Relaxed structures from a DFT study of Zn substituting for Si at the (110) twin boundary in MnP-type NiSi

They can include metastable forms and reference structures, such as a clean host or a free molecule. Learned potentials proposed many of the starting structures, and made any amorphous part.

A bicrystal and its third vector (Ni72Si71Zn), relaxed in r2SCAN:
144
Lattice="5.5689 6.1081 0.0039 -5.5689 6.1081 0.0022 0.0037 0.0126 25.0324" pbc="T T T"
Ni -0.309 5.518 0.004
Ni -0.31 11.627 0.009
Si -0.963 3.299 0.405
Si -0.961 9.407 0.413
Si -1.759 6.998 0.974
Si 3.809 6.998 0.975
Ni 0.387 1.607 1.335
Ni -2.457 4.821 1.298
Ni 3.112 4.82 1.301
Ni 0.387 7.715 1.337
Si -4.616 5.458 1.925
Si 0.954 5.459 1.93
Si 1.889 3.072 2.237
Si 1.89 9.18 2.237
Ni -0.348 3.754 2.723
Ni -0.346 9.86 2.731
Ni -3.113 6.891 2.862
Ni 2.457 6.892 2.864
Si -0.905 1.529 3.268
Si -0.907 7.635 3.273
Si -1.851 5.16 3.629
Si 3.722 5.159 3.629
Ni -2.44 2.936 4.19
Ni -5.223 5.918 4.154
Ni 0.345 5.918 4.158
Ni -2.44 9.044 4.195
Si 0.942 3.657 4.643
Si 0.943 9.769 4.647
Si -3.715 7.339 5.089
Si 1.858 7.339 5.089
Ni -0.341 1.959 5.527
Ni -0.34 8.07 5.527
Ni -3.124 5.083 5.572
Ni 2.449 5.082 5.565
Si -0.93 5.803 6.061
Si 4.645 5.798 6.068
Si -1.858 3.363 6.452
Si -1.855 9.474 6.46
Ni 0.333 4.08 6.934
Ni 0.341 10.188 6.947
Ni -2.446 7.205 6.996
Ni 3.13 7.201 7.001
Si 0.932 7.938 7.438
Si 0.925 1.833 7.453
Si 1.823 5.503 7.842
Si -3.733 5.508 7.871
Ni -0.347 6.235 8.326
Ni 5.227 6.238 8.334
Ni 2.442 3.247 8.361
Ni 2.449 9.358 8.361
Si -0.918 4.007 8.891
Si -0.923 10.124 8.905
Si -1.875 7.645 9.247
Si 3.698 7.645 9.276
Ni 0.339 2.284 9.693
Ni 3.107 5.427 9.693
Ni 0.322 8.383 9.653
Ni -2.429 5.422 9.769
Si -4.693 6.084 10.302
Si 0.918 6.099 10.28
Si 1.885 3.729 10.605
Si 1.858 9.831 10.578
Ni -0.304 4.327 11.216
Ni -3.153 7.536 11.173
Ni 2.348 7.646 11.158
Ni -0.25 10.375 11.232
Si -1.047 2.137 11.579
Si -1.024 8.257 11.562
Si -1.804 5.85 12.089
Zn 3.734 5.85 12.084
Ni 0.386 0.646 12.537
Ni 3.075 3.557 12.546
Ni -2.458 3.659 12.519
Ni 0.327 6.693 12.518
Si 0.956 2.825 12.927
Si 0.968 8.924 12.917
Si -3.799 5.237 13.472
Si 1.767 5.212 13.461
Ni -0.383 4.515 13.849
Ni -3.082 7.412 13.84
Ni 2.447 7.439 13.86
Ni -0.357 10.611 13.862
Si -0.924 6.774 14.443
Si 4.641 6.777 14.407
Si -1.882 3.057 14.76
Si -1.866 9.162 14.764
Ni 0.35 2.376 15.251
Ni 3.127 5.35 15.334
Ni 0.354 8.486 15.261
Ni -2.441 5.353 15.366
Si 0.915 4.609 15.777
Si 0.92 10.716 15.78
Si -3.707 7.082 16.148
Si 1.868 7.075 16.148
Ni 2.447 3.202 16.702
Ni -0.332 6.327 16.679
Ni 5.233 6.327 16.661
Ni 2.446 9.307 16.713
Si -0.936 2.47 17.159
Si -0.938 8.58 17.17
Si -1.846 4.906 17.59
Si 3.72 4.911 17.579
Ni 0.35 4.171 18.037
Ni 0.349 10.279 18.038
Ni -2.439 7.157 18.096
Ni 3.132 7.159 18.094
Si -4.637 6.44 18.575
Si 0.938 6.441 18.579
Si 1.866 2.77 18.966
Si 1.865 8.878 18.972
Ni -0.329 2.051 19.457
Ni -3.118 5.039 19.503
Ni 2.454 5.039 19.504
Ni -0.329 8.158 19.464
Si -0.92 4.308 19.944
Si -0.921 10.417 19.947
Si -1.834 6.737 20.392
Si 3.735 6.738 20.39
Ni -5.217 6.015 20.836
Ni 0.353 6.014 20.841
Ni -2.431 2.888 20.873
Ni -2.431 8.995 20.875
Si 0.943 2.13 21.402
Si 0.943 8.238 21.404
Si -3.683 4.606 21.759
Si 1.888 4.606 21.762
Ni -0.32 3.862 22.169
Ni -0.321 9.97 22.174
Ni -3.124 6.831 22.307
Ni 2.446 6.831 22.307
Si -0.887 6.15 22.799
Si 4.682 6.15 22.796
Si -1.823 2.429 23.102
Si -1.824 8.538 23.106
Ni 0.335 1.791 23.731
Ni -2.39 4.685 23.694
Ni 3.18 4.685 23.697
Ni 0.334 7.899 23.733
Si 1.033 3.968 24.06
Si 1.032 10.077 24.06
Si -3.739 6.377 24.627
Si 1.831 6.377 24.625
Ni -3.086 8.597 25.028
Ni 2.482 8.597 25.026

A bicrystal and its third vector (Ni36Si35Zn), relaxed in r2SCAN:
72
Lattice="5.5689 0 0.002 0 6.1081 0.0033 0.0089 0.0137 25.0283" pbc="T T T"
Ni 5.258 5.521 0.008
Si 4.606 3.301 0.41
Si 3.807 0.891 0.974
Ni 0.384 1.609 1.337
Ni 3.11 4.822 1.303
Si 0.952 5.46 1.93
Si 1.887 3.073 2.237
Ni 5.22 3.754 2.728
Ni 2.455 0.785 2.863
Si 4.66 1.529 3.272
Si 3.717 5.16 3.63
Ni 3.126 2.937 4.194
Ni 0.342 5.919 4.158
Si 0.939 3.658 4.645
Si 1.854 1.232 5.09
Ni 5.226 1.957 5.529
Ni 2.444 5.082 5.566
Si 4.638 5.8 6.068
Si 3.711 3.365 6.46
Ni 0.332 4.077 6.937
Ni 3.124 1.096 6.998
Si 0.927 1.838 7.454
Si 1.814 5.507 7.84
Ni 5.222 0.136 8.33
Ni 2.447 3.252 8.362
Si 4.655 4.024 8.914
Si 3.703 1.548 9.264
Ni 0.33 2.287 9.677
Ni 3.105 5.444 9.679
Si 0.895 6.088 10.304
Si 1.907 3.745 10.598
Ni 2.366 1.519 11.128
Ni 5.337 4.251 11.238
Si 4.528 2.118 11.592
Zn 3.745 5.839 12.073
Ni 0.403 0.628 12.532
Ni 3.088 3.561 12.559
Si 0.966 2.815 12.921
Si 1.769 5.21 13.451
Ni 2.475 1.323 13.876
Ni 5.21 4.497 13.863
Si 4.663 0.664 14.405
Si 3.707 3.052 14.77
Ni 0.355 2.373 15.265
Ni 3.138 5.351 15.33
Si 0.926 4.611 15.772
Si 1.878 0.968 16.147
Ni 5.245 0.222 16.665
Ni 2.452 3.206 16.705
Si 4.637 2.471 17.169
Si 3.728 4.915 17.573
Ni 0.355 4.173 18.034
Ni 3.139 1.051 18.098
Si 0.943 0.334 18.571
Si 1.871 2.772 18.965
Ni 5.248 2.052 19.46
Ni 2.461 5.038 19.499
Si 4.656 4.311 19.941
Si 3.741 0.63 20.388
Ni 0.359 6.018 20.836
Ni 3.145 2.891 20.87
Si 0.949 2.133 21.401
Si 1.894 4.61 21.758
Ni 5.257 3.866 22.168
Ni 2.453 0.727 22.303
Si 4.689 0.046 22.793
Si 3.754 2.434 23.1
Ni 0.342 1.795 23.728
Ni 3.187 4.689 23.694
Si 1.041 3.973 24.057
Si 1.839 0.273 24.621
Ni 2.491 2.493 25.022
